Relaxed structures from a DFT study of the ligand transfer O* + NbF5 → O-NbF4* + F*, which hands F to a top Ti atom (originally bonded to 5 O) on bare rutile TiO2(110)

They can include metastable forms and reference structures, such as a clean host or a free molecule. Learned potentials proposed many of the starting structures, and made any amorphous part.

A slab (F5H12NbO78Ti36), relaxed in r2SCAN+rVV10 with the first 54 atoms held:
132
Lattice="10.9719 0 0 3.3121 10.4601 0 0 0 27.5" pbc="T T F"
H 0.693 0.504 6
H 3.074 2.247 6
H 5.455 3.991 6
H 7.835 5.734 6
H 10.216 7.477 6
H 12.597 9.221 6
H 6.201 1.511 6.433
O 2.484 1.582 6.391
O 4.865 3.325 6.391
H 8.581 3.255 6.433
H 10.962 4.998 6.433
O 7.245 5.068 6.391
H 2.371 6.741 6.433
O 9.626 6.812 6.391
H 4.751 8.485 6.433
O 12.007 8.555 6.391
H 7.132 10.228 6.433
O 3.415 10.299 6.391
O 6.676 0.872 7.001
O 9.057 2.615 7.001
O 11.438 4.358 7.001
O 2.846 6.102 7.001
O 5.227 7.845 7.001
O 7.608 9.588 7.001
Ti 0 0 8.27
Ti 5.486 0 8.27
O 9.032 0.152 8.27
O 4.321 1.591 8.27
Ti 2.381 1.743 8.27
Ti 7.867 1.743 8.27
O 11.413 1.895 8.27
O 6.701 3.335 8.27
Ti 4.761 3.487 8.27
Ti 10.247 3.487 8.27
O 2.821 3.639 8.27
O 9.082 5.078 8.27
Ti 1.656 5.23 8.27
Ti 7.142 5.23 8.27
O 5.202 5.382 8.27
O 11.463 6.821 8.27
Ti 4.037 6.973 8.27
Ti 9.523 6.973 8.27
O 7.583 7.125 8.27
O 2.871 8.565 8.27
Ti 6.417 8.717 8.27
Ti 11.903 8.717 8.27
O 9.963 8.869 8.27
O 5.252 10.308 8.27
O 6.676 0.872 9.538
O 9.057 2.615 9.538
O 11.438 4.358 9.538
O 2.846 6.102 9.538
O 5.227 7.845 9.538
O 7.608 9.588 9.538
O 2.439 1.741 10.308
O 4.762 3.459 10.324
O 7.158 5.202 10.296
O 9.547 6.951 10.296
O 11.925 8.69 10.29
O 3.349 10.448 10.28
Ti 8.357 6.009 11.44
Ti 13.189 9.55 11.419
O 8.642 0.692 11.503
Ti 6.739 0.848 11.546
Ti 1.308 0.9 11.479
O 11.007 2.443 11.527
O 7.136 2.754 11.539
Ti 5.907 4.278 11.494
O 7.193 7.67 11.507
Ti 10.768 7.783 11.464
O 9.573 9.405 11.52
Ti 7.645 9.519 11.531
O 4.75 1 11.585
Ti 9.093 2.578 11.644
O 2.432 4.198 11.573
O 9.5 4.501 11.563
O 4.817 5.941 11.552
O 11.89 6.252 11.564
O 3.312 7.999 11.566
O 5.691 9.729 11.562
Ti 3.628 2.549 11.702
Ti 11.496 4.313 11.672
Ti 2.898 6.059 11.68
Ti 5.273 7.822 11.715
O 2.334 1.75 12.83
O 7.156 5.266 12.843
O 9.534 6.961 12.834
O 11.926 8.703 12.825
O 14.274 10.436 12.803
O 4.826 3.497 12.875
O 6.766 0.839 13.465
O 9.065 2.567 13.527
O 11.449 4.348 13.528
O 2.893 6.109 13.543
O 7.632 9.459 13.498
O 5.315 7.818 13.575
Ti 8.827 10.407 14.521
O 4.307 1.545 14.584
Ti 7.132 5.243 14.629
Ti 9.544 6.96 14.625
Ti 11.943 8.681 14.613
Ti 3.344 10.424 14.584
O 11.393 1.82 14.848
Ti 2.335 1.77 14.933
Ti 8.003 1.766 14.944
Ti 4.841 3.324 14.916
O 6.776 3.364 14.877
O 2.935 3.624 14.896
O 9.081 5.106 14.949
O 2.871 8.57 14.932
O 10.002 8.838 14.887
O 5.227 10.28 14.853
O 9.059 0.081 14.969
Ti 10.296 3.527 14.993
Ti 1.721 5.21 14.999
O 5.274 5.317 15.017
O 11.45 6.847 14.973
Ti 4.078 6.921 15.021
O 7.655 7.113 15.03
Ti 6.412 8.719 15.057
O 6.582 0.853 16.009
O 9.088 2.594 16.064
O 11.503 4.312 16.062
O 2.879 6.092 16.085
O 5.27 7.866 16.107
O 7.7 9.865 16.094
F 2.379 1.71 16.69
F 4.915 2.683 16.749
Nb 5.379 0.568 17.498
F 9.36 9.452 18.185
F 3.864 0.814 18.524
F 6.484 1.526 18.636
